Relaxed structures: amorphous Hf57Al43 oxynitride with 50% N

A learned potential made each cell by melting and quenching, and DFT then relaxed it at 0 K.

A cell of the glass, with its volume free (Al18Hf24N30O30), relaxed in r2SCAN+rVV10:
102
Lattice="10.8021 0 0 0 10.8021 0 0 0 10.8021" pbc="T T T"
Al 0.378 7.887 0.059
Hf 4.684 1.623 0.211
Al 7.074 3.426 0.233
O 8.233 4.833 0.277
N 1.603 6.548 0.27
N 8.183 1.851 0.375
Hf 3.735 7.309 0.37
N 5.693 8.113 0.488
Hf 7.736 8.143 0.46
N 4.164 5.327 0.588
N 0.304 1.067 0.695
N 5.44 0.041 1.19
N 8.207 9.882 1.259
Hf 10.21 10.208 1.345
Hf 10.014 2.695 1.385
Al 7.186 0.624 1.476
O 3.251 2.46 1.477
N 5.986 3.007 1.618
Al 1.962 1.225 1.657
O 0.612 8.683 1.698
Al 8.625 5.384 2.132
Al 1.31 5.956 2.067
O 7.629 6.863 2.055
O 3.551 8.42 2.112
Al 5.253 9.145 2.055
Hf 4.229 4.123 2.203
O 10.336 5.898 2.201
O 8.824 3.671 2.77
O 0.722 2.208 2.9
N 2.334 4.69 2.894
Al 1.933 8.868 3
N 2.268 10.766 2.996
O 9.802 0.089 3.153
O 7.293 0.98 3.194
Al 6.477 2.506 3.317
N 1.603 7.123 3.584
N 6.157 8.803 3.689
N 4.695 2.41 3.918
O 4.886 5.276 3.875
Al 7.433 7.317 3.91
O 8.375 5.758 4.062
Hf 10.349 6.795 4.139
Hf 7.942 10.049 4.138
N 9.01 8.342 4.173
Hf 1.484 3.551 4.289
Hf 0.513 0.541 4.387
Hf 3.644 0.764 4.365
Hf 3.167 6.096 4.579
O 7.07 3.408 4.725
Al 8.763 4.125 4.694
N 10.692 4.654 4.815
O 0.926 9.419 4.787
N 2.083 1.646 5.312
O 9.914 1.592 5.414
Hf 5.043 3.759 5.411
Al 5.47 8.659 5.564
O 4.513 10.289 5.634
N 2.888 4.344 5.746
O 6.929 7.309 5.81
N 4.105 7.289 5.98
N 7.219 10.167 6.045
O 10.677 7.021 6.156
Al 0.288 8.721 6.277
O 9.02 4.1 6.593
N 4.76 2.229 6.896
Hf 0.174 5.084 6.867
Hf 5.71 0.343 7.12
O 6.116 4.536 7.072
Hf 9.551 2.282 7.166
Hf 2.586 2.43 7.152
N 9.877 9.658 7.247
Hf 8.049 8.817 7.339
Hf 6.002 6.508 7.454
O 1.573 8.859 7.492
N 5.596 8.688 7.634
N 0.65 3.195 7.771
Hf 3.107 7.594 7.804
N 7.533 1.71 7.929
O 1.794 6.047 7.936
Al 6.163 2.991 8.004
N 1.903 0.658 8.23
Al 0.448 10.137 8.393
O 7.616 6.663 8.688
O 10.238 5.443 8.798
O 4.432 6.131 8.792
O 10.153 1.051 8.872
N 4.866 0.42 9.107
O 2.865 3.598 9.289
N 7.642 9.514 9.313
Al 3.082 10.57 9.313
Hf 8.299 0.636 9.487
N 3.397 8.739 9.618
Hf 5.509 9.336 9.566
Hf 1.054 1.959 9.75
N 5.744 3.331 9.735
Hf 1.303 5.011 9.695
Al 8.858 5.88 9.714
Al 4.384 4.575 9.761
O 0.217 9.439 10.04
O 2.718 0.771 10.749
O 9.505 7.26 10.651
N 0.294 3.644 10.801

A cell of the glass, with its volume free (Al18Hf24N30O30), relaxed in r2SCAN+rVV10:
102
Lattice="10.8749 0 0 0 10.8749 0 0 0 10.8749" pbc="T T T"
O 0.853 7.256 0.167
N 9.62 10.194 0.288
N 3.627 0.871 0.494
O 9.054 6.668 0.469
Al 3.073 10.033 0.461
N 6.957 0.697 0.628
Al 4.604 4.829 0.657
Hf 2.312 2.336 0.85
O 0.268 4.893 1.15
Hf 7.191 2.885 1.322
Hf 2.066 5.803 1.286
Al 5.218 0.821 1.373
O 6.229 4.843 1.375
N 7.285 8.5 1.459
Hf 5.328 8.62 1.672
Hf 0.681 8.697 1.732
Hf 8.191 10.309 1.702
N 3.23 4.131 1.781
O 2.716 9.097 2.016
Al 8.527 7.324 2.059
O 0.758 2.512 2.239
O 5.525 2.28 2.324
N 8.839 2.838 2.41
Al 10.404 3.793 2.37
O 5.241 10.413 2.649
N 4.704 6.935 2.691
O 0.553 10.529 2.814
N 1.416 6.937 2.881
Al 6.049 5.698 2.954
N 9.867 8.217 3.075
N 2.92 1.37 3.344
O 7.699 6.341 3.346
Al 1.106 1.253 3.412
N 8.375 0.004 3.693
Hf 3.743 3.247 3.698
Hf 3.14 7.715 3.748
Al 8.873 1.795 3.955
O 5.455 4.404 3.953
O 10.502 4.693 3.951
Hf 10.25 9.928 4.348
Hf 4.303 0.244 4.376
Hf 0.04 6.849 4.533
N 10.678 1.502 4.782
N 3.898 9.193 4.914
N 2.23 3.731 5.127
Al 7.762 6.874 5.105
O 7.992 2.686 5.164
O 6.946 8.472 5.232
Al 7.511 10.18 5.184
N 0.826 8.678 5.296
N 4.677 2.291 5.438
O 6.016 0.045 5.631
Hf 0.201 3.468 5.593
Hf 6.349 3.585 5.631
N 3.292 6.819 5.676
N 6.471 5.88 5.898
N 9.346 7.066 6.028
Al 2.518 5.277 6.198
O 0.734 5.585 6.225
Hf 5.148 7.64 6.18
N 9.096 10.332 6.202
O 2.942 0.267 6.332
Hf 2.457 9.091 6.538
Hf 2.969 2.369 6.723
Hf 10.463 0.709 7.168
N 0.927 2.342 7.309
Hf 5.029 0.081 7.389
O 9.639 3.836 7.495
Hf 9.368 8.742 7.482
O 3.186 4.395 7.601
N 4.452 9.033 7.588
N 6.644 3.757 7.715
Al 6.597 5.614 7.709
Hf 10.083 5.831 7.653
O 5.225 6.599 8.135
O 4.053 1.712 8.276
N 0.222 9.983 8.294
O 2.204 7.989 8.427
N 6.54 0.726 8.481
N 8.079 5.885 8.71
O 9.555 1.262 8.89
Al 8.263 4.035 8.94
N 7.933 8.968 8.894
Hf 5.785 2.537 9.034
O 0.707 5.195 9.04
N 10.208 7.405 8.974
Hf 0.287 3.109 9.195
Al 3.176 4.65 9.348
Hf 4.041 7.756 9.272
Al 0.819 8.373 9.444
Hf 7.975 0.011 9.647
Al 8.452 7.391 9.758
Al 0.064 0.002 10.092
O 2.098 3.489 10.079
O 4.634 3.805 10.107
O 9.644 4.124 10.113
O 7.367 3.096 10.201
O 0.751 1.552 10.509
Al 10.488 5.779 10.547
N 3.491 6.065 10.549
O 1.407 9.701 10.689
N 4.481 9.005 10.758

A cell of the glass, with its volume free (Al18Hf24N30O30), relaxed in r2SCAN+rVV10:
102
Lattice="10.9218 0 0 0 10.9218 0 0 0 10.9218" pbc="T T T"
N 5.319 2.002 0.152
O 9.201 1.431 0.268
Al 10.388 2.748 0.411
O 6.845 4.866 0.532
N 7.14 10.207 0.671
Al 8.046 8.646 0.817
N 4.495 9.13 0.982
O 9.596 9.699 1.004
O 2.658 3.789 1.106
Hf 8.564 5.836 1.239
O 1.208 7.517 1.238
O 4.704 6.549 1.324
Al 0.241 9.03 1.313
Hf 5.436 10.912 1.313
Hf 6.389 3.148 1.452
Hf 0.988 5.363 1.478
O 3.352 1.087 1.773
Hf 8.55 0.313 1.855
O 0.133 3.496 1.872
O 1.688 9.981 1.873
N 7.523 7.493 2.176
Al 4.101 5.378 2.444
Al 3.272 2.804 2.456
O 7.102 1.558 2.579
N 10.084 5.965 2.603
N 4.848 3.641 2.689
Al 2.087 0.44 2.917
Hf 5.413 7.912 2.925
N 2.422 5.831 3.048
N 10.085 1.227 3.116
O 10.768 8.751 3.197
O 5.611 10.11 3.222
Hf 1.815 7.839 3.304
Al 0.256 2.693 3.424
N 7.746 4.139 3.427
N 2.01 2.215 3.624
Hf 8.862 7.898 3.693
N 8.486 10.038 3.655
N 5.097 6.051 3.955
N 3.618 8.359 4.033
Al 9.389 4.999 4.072
Hf 8.492 2.217 4.305
O 1.767 10.495 4.437
Hf 5.867 4.24 4.478
Al 6.863 9.925 4.455
Hf 10.374 10.522 4.48
N 10.163 3.458 4.806
N 6.823 8.058 4.799
Al 2.889 2.434 5.227
Hf 3.401 6.193 5.182
O 1.449 7.055 5.16
O 4.151 1.182 5.334
N 9.229 6.453 5.255
Hf 3.65 10.01 5.414
O 6.729 2.489 5.537
N 3.691 4.076 5.574
N 9.326 0.973 5.863
Al 7.541 6.682 5.901
N 5.93 10.36 6.006
N 10.078 9.199 6.058
O 6.781 5.122 6.152
Al 5.699 1.205 6.289
Al 5.996 8.616 6.442
Hf 10.844 7.417 6.45
N 1.733 2.259 6.621
O 4.291 8.183 6.622
Hf 10.564 2.525 6.761
O 2.81 10.319 7.144
Al 9.605 10.556 7.202
O 3.164 5.997 7.298
O 7.119 7.656 7.346
Hf 2.588 4.054 7.516
Hf 7.101 3.734 7.59
O 0.54 4.329 7.659
O 1.461 7.933 7.752
O 5.993 1.864 7.895
Al 3.183 7.662 7.94
O 9.071 3.294 7.961
N 10.871 0.678 8.078
Hf 2.001 0.869 8.143
N 10.145 6.912 8.341
O 8.937 9.809 8.728
O 7.981 5.501 8.789
N 3.25 2.672 8.889
N 5.669 4.241 8.892
Hf 8.41 7.76 8.935
Hf 10.051 4.931 9.065
Al 5.111 2.569 9.297
Hf 0.875 7.436 9.679
Al 6.504 5.502 9.817
N 3.16 7.85 9.773
O 3.14 0.251 9.894
O 6.175 7.234 9.945
Hf 10.323 0.076 9.992
N 0.76 5.493 10.33
N 0.678 9.428 10.374
N 0.787 1.706 10.495
Hf 2.724 2.149 10.782
N 8.98 7.327 10.819
Al 4.695 7.61 10.827
O 9.387 4.16 10.881
Hf 2.73 9.585 10.919

A cell of the glass, with its volume free (Al18Hf24N30O30), relaxed in r2SCAN+rVV10:
102
Lattice="10.7332 0 0 0 10.7332 0 0 0 10.7332" pbc="T T T"
O 0.742 8.328 0.043
Hf 3.644 2.039 0.149
N 7.976 3.022 0.216
O 2.555 9.799 0.646
O 10.309 0.705 0.825
O 5.464 9.618 0.829
Hf 9.773 7.247 0.956
Hf 5.905 7.61 1.033
N 3.216 3.879 1.066
Al 2.245 7.962 1.055
N 9.207 5.343 1.183
N 5.586 5.474 1.168
Hf 1.191 4.405 1.288
Al 5.646 0.562 1.358
O 7.893 7.859 1.38
O 1.051 6.465 1.503
Hf 7.531 4.434 1.996
N 4.035 1.251 2.052
Al 10.598 1.268 2.547
Hf 3.031 10.297 2.566
O 0.629 2.85 2.692
N 6.643 0.627 2.793
Hf 4.323 4.829 2.761
N 2.683 8.163 2.839
O 1.173 0.091 3.018
N 10.148 7.99 3.075
N 5.92 8.064 3.09
O 8.511 3.15 3.35
O 5.512 3.38 3.252
N 2.232 5.005 3.254
Hf 7.998 7.61 3.46
Al 10.606 9.696 3.637
N 9.415 0.404 3.675
Al 7.958 1.475 3.676
N 7.755 5.676 3.661
Hf 1.172 6.75 3.701
Al 6.296 9.812 3.703
Hf 4.908 1.583 4.106
N 4.478 10.19 4.161
Hf 4.224 8.055 4.309
Hf 1.418 3.64 4.455
Al 8.921 4.574 4.496
O 4.435 5.984 4.503
N 10.675 5.148 4.837
N 7.598 9.14 4.926
N 2.921 2.154 4.961
O 6.828 1.579 5.087
O 2.291 7.316 5.389
N 0.212 9.805 5.442
Al 9.085 10.051 5.594
O 0.035 2.293 5.674
Hf 1.554 0.897 5.907
O 8.261 4.065 6.057
N 4.913 8.146 6.346
Hf 3.806 6.101 6.487
Al 6.806 8.521 6.51
O 2.728 10.073 6.463
O 4.823 1.157 6.63
O 5.163 4.374 6.553
N 2.291 4.592 6.613
Al 0.457 5.241 6.648
O 8.702 0.617 6.744
Al 6.702 1.032 6.749
Hf 1.228 8.695 6.816
Hf 3.704 2.939 7.008
Al 4.438 9.975 6.958
Hf 9.322 2.597 7.094
Al 6.849 4.164 7.113
N 0.112 6.936 7.244
O 7.444 6.971 7.243
O 8.836 9.005 7.264
O 6.355 10.103 7.37
O 2.001 1.926 7.571
N 7.175 2.429 7.802
Al 9.145 7.363 7.838
N 10.337 4.17 8.006
O 2.588 7.605 8.147
Al 9.341 10.447 8.311
O 4.648 6.197 8.464
N 0.411 9.768 8.472
Al 6.458 6.489 8.668
O 4.233 9.7 8.74
O 9.902 1.495 8.861
N 7.158 4.849 8.879
Hf 1.188 3.31 9.014
Al 4.152 7.942 9.066
N 4.175 3.345 9.173
Hf 0.945 6.919 9.209
Hf 6.434 2.92 9.597
N 9.535 6.797 9.594
Hf 6.179 10.026 9.591
O 8.125 10.404 9.594
N 6.082 7.934 9.668
N 1.809 5.173 9.837
Hf 9.107 4.724 9.902
O 1.929 1.472 10.095
Hf 3.864 5.104 10.241
Hf 0.955 10.457 10.287
N 5.541 1.214 10.388
Al 9.476 1.962 10.576
N 10.708 3.36 10.653
O 3.553 7.302 10.729
